Relaxed structures from a DFT study of these cases:
- Ta in place of one Al atom in the top plane of the Al-terminated Al3Ti(110) surface
- Ta in place of one Al atom 1.1 Å below the Al-terminated Al3Ti(110) surface
- Ta in place of one Al atom 4.0 Å below the Al-terminated Al3Ti(110) surface
- Ta in place of one Al atom 5.4 Å below the Al-terminated Al3Ti(110) surface

They can include metastable forms, forms that only their symmetry keeps from distorting, and reference structures, such as a clean host or a free molecule. Many lattices were held, and may come from another functional. Learned potentials proposed many of the starting structures, and made any amorphous part.

A slab (41 Al, 1 Ta and 12 Ti atoms), relaxed in rev-vdW-DF2 with the first 18 atoms held:
54
Lattice="9.1961 0 0 -4.0263 7.6053 0 0 0 24.3" pbc="T T F"
Al 4.598 0 5.5
Al 6.992 1.268 5.5
Al 0.191 2.535 5.5
Al 2.585 3.803 5.5
Al 4.979 5.07 5.5
Al -1.823 6.338 5.5
Ti 0 0 6.854
Al 2.394 1.268 6.854
Ti 4.789 2.535 6.854
Al -2.013 3.803 6.854
Ti 0.381 5.07 6.854
Al 2.776 6.338 6.854
Al 4.598 0 8.209
Al 6.992 1.268 8.209
Al 0.191 2.535 8.209
Al 2.585 3.803 8.209
Al 4.979 5.07 8.209
Al -1.823 6.338 8.209
Ti 2.394 1.267 9.639
Al 4.788 2.537 9.564
Ti -2.013 3.801 9.633
Al 0.381 5.07 9.569
Ti 2.775 6.339 9.633
Al -4.025 7.603 9.565
Al 6.993 1.267 10.937
Al 0.186 2.535 10.939
Al 2.58 3.806 10.935
Al 4.979 5.069 10.932
Al -1.818 6.333 10.935
Al 0.576 7.604 10.939
Al 2.394 1.266 12.318
Ti 4.78 2.539 12.261
Al 7.186 3.788 12.321
Ti 0.381 5.069 12.28
Al 2.772 6.349 12.321
Ti -4.019 7.599 12.262
Al 6.992 1.266 13.63
Al 2.589 3.81 13.635
Al 4.979 5.068 13.646
Al -1.827 6.328 13.634
Al 4.585 0.014 13.675
Al 0.203 2.518 13.676
Ti 2.393 1.266 15.025
Ti 7.166 3.733 15.053
Ti 2.791 6.404 15.053
Al 0.021 0.016 15.177
Al 4.766 2.515 15.177
Al 0.381 5.068 15.189
Ta 6.992 1.266 16.288
Al 2.587 3.808 16.292
Al 4.979 5.067 16.322
Al -1.827 6.329 16.291
Al 0.218 2.544 16.383
Al 0.542 7.593 16.383

A slab (41 Al, 1 Ta and 12 Ti atoms), relaxed in rev-vdW-DF2 with the first 18 atoms held:
54
Lattice="9.1961 0 0 -4.0263 7.6053 0 0 0 24.3" pbc="T T F"
Al 4.598 0 5.5
Al 6.992 1.268 5.5
Al 0.191 2.535 5.5
Al 2.585 3.803 5.5
Al 4.979 5.07 5.5
Al -1.823 6.338 5.5
Ti 0 0 6.854
Al 2.394 1.268 6.854
Ti 4.789 2.535 6.854
Al -2.013 3.803 6.854
Ti 0.381 5.07 6.854
Al 2.776 6.338 6.854
Al 4.598 0 8.209
Al 6.992 1.268 8.209
Al 0.191 2.535 8.209
Al 2.585 3.803 8.209
Al 4.979 5.07 8.209
Al -1.823 6.338 8.209
Al 0.382 5.07 9.546
Ti 2.395 1.268 9.633
Al 4.79 2.535 9.577
Ti -2.009 3.805 9.632
Ti 2.772 6.336 9.632
Al 5.169 7.604 9.576
Al 4.598 0.009 10.934
Al 6.993 1.268 10.935
Al 0.192 2.527 10.934
Al 2.592 3.797 10.934
Al 4.98 5.07 10.935
Al -1.829 6.344 10.934
Ti 0.382 5.071 12.208
Ti 0.016 0.008 12.304
Al 2.395 1.268 12.339
Ti 4.774 2.527 12.304
Al 7.162 3.791 12.314
Al 2.798 6.349 12.314
Al 4.611 0 13.645
Al 0.179 2.536 13.645
Al 2.592 3.813 13.645
Al -1.83 6.328 13.645
Al 6.993 1.269 13.651
Al 4.979 5.07 13.651
Ti 7.153 3.788 15.049
Ta 0.38 5.073 14.986
Ti 2.805 6.354 15.049
Ti 2.396 1.267 15.068
Al 0.033 0.018 15.29
Al 4.757 2.518 15.29
Al 6.994 1.269 16.329
Al 0.154 2.603 16.318
Al 2.551 3.872 16.318
Al 4.979 5.071 16.329
Al -1.789 6.271 16.319
Al 0.61 7.54 16.318

A slab (41 Al, 1 Ta and 12 Ti atoms), relaxed in rev-vdW-DF2 with the first 18 atoms held:
54
Lattice="9.1961 0 0 -4.0263 7.6053 0 0 0 24.3" pbc="T T F"
Al 4.598 0 5.5
Al 6.992 1.268 5.5
Al 0.191 2.535 5.5
Al 2.585 3.803 5.5
Al 4.979 5.07 5.5
Al -1.823 6.338 5.5
Ti 0 0 6.854
Al 2.394 1.268 6.854
Ti 4.789 2.535 6.854
Al -2.013 3.803 6.854
Ti 0.381 5.07 6.854
Al 2.776 6.338 6.854
Al 4.598 0 8.209
Al 6.992 1.268 8.209
Al 0.191 2.535 8.209
Al 2.585 3.803 8.209
Al 4.979 5.07 8.209
Al -1.823 6.338 8.209
Al 0.02 0.01 9.558
Al 4.789 2.535 9.57
Al 0.362 5.059 9.558
Ti 2.775 6.338 9.598
Ti 2.41 1.276 9.659
Ti 7.167 3.794 9.659
Al 7.009 1.249 10.942
Al 0.19 2.535 10.938
Al 2.568 3.822 10.941
Al 4.973 5.095 10.942
Al -1.823 6.338 10.938
Al 0.577 7.581 10.942
Ti 0.044 0.024 12.279
Al 2.419 1.281 12.341
Ti 4.788 2.535 12.281
Al 7.157 3.79 12.341
Ti 0.336 5.046 12.279
Ta 2.775 6.338 12.354
Al 7.018 1.244 13.691
Al 0.19 2.535 13.654
Al 2.558 3.826 13.691
Al 4.974 5.105 13.691
Al -1.823 6.338 13.653
Al 0.576 7.57 13.691
Ti 2.4 1.271 15.039
Ti 7.175 3.799 15.039
Al 4.787 2.535 15.189
Al 0.378 5.069 15.249
Ti 2.774 6.338 15.155
Al 0.001 0.001 15.251
Al 0.189 2.535 16.315
Al -1.824 6.337 16.315
Al 4.58 0.024 16.354
Al 6.98 1.295 16.354
Al 2.594 3.775 16.353
Al 4.994 5.045 16.353

A slab (41 Al, 1 Ta and 12 Ti atoms), relaxed in rev-vdW-DF2 with the first 18 atoms held:
54
Lattice="9.1961 0 0 -4.0263 7.6053 0 0 0 24.3" pbc="T T F"
Al 4.598 0 5.5
Al 6.992 1.268 5.5
Al 0.191 2.535 5.5
Al 2.585 3.803 5.5
Al 4.979 5.07 5.5
Al -1.823 6.338 5.5
Ti 0 0 6.854
Al 2.394 1.268 6.854
Ti 4.789 2.535 6.854
Al -2.013 3.803 6.854
Ti 0.381 5.07 6.854
Al 2.776 6.338 6.854
Al 4.598 0 8.209
Al 6.992 1.268 8.209
Al 0.191 2.535 8.209
Al 2.585 3.803 8.209
Al 4.979 5.07 8.209
Al -1.823 6.338 8.209
Al -0.007 0.019 9.577
Al 4.788 2.534 9.58
Al 0.388 5.051 9.577
Ti 2.775 6.338 9.628
Ti 2.379 1.291 9.65
Ti -1.998 3.779 9.65
Al 6.955 1.248 10.946
Al 2.621 3.822 10.946
Al 4.993 5.077 10.948
Al -1.823 6.338 10.941
Al 0.557 7.598 10.948
Ta 0.19 2.535 10.986
Ti -0.011 0.024 12.286
Ti 4.788 2.535 12.301
Ti 0.392 5.046 12.286
Al 2.775 6.338 12.335
Al 2.389 1.272 12.353
Al -2.008 3.798 12.353
Al -1.823 6.338 13.649
Al 6.977 1.281 13.663
Al 0.19 2.536 13.731
Al 2.6 3.79 13.663
Al 4.97 5.087 13.664
Al 0.58 7.589 13.664
Ti 2.411 1.257 15.079
Ti 7.165 3.813 15.08
Ti 2.775 6.338 15.057
Al 0.003 0.009 15.227
Al 4.788 2.535 15.226
Al 0.377 5.061 15.228
Al 7 1.263 16.322
Al 2.576 3.806 16.321
Al 4.964 5.075 16.318
Al -1.823 6.338 16.306
Al 0.586 7.6 16.318
Al 0.19 2.535 16.351
